Relaxed crystal structures

Ag3BiTe4 (R3m), relaxed in r2SCAN+rVV10:
{"group": "R3m", "cell": {"a": 4.606, "c": 40.554}, "sites": [["Ag", "3a", 0, 0, 0.6923], ["Ag", "3a", 0, 0, 0.8707], ["Ag", "3a", 0, 0, 0.5892], ["Bi", "3a", 0, 0, 0.134], ["Te", "3a", 0, 0, 0.0111], ["Te", "3a", 0, 0, 0.7623], ["Te", "3a", 0, 0, 0.5161], ["Te", "3a", 0, 0, 0.9422]]}
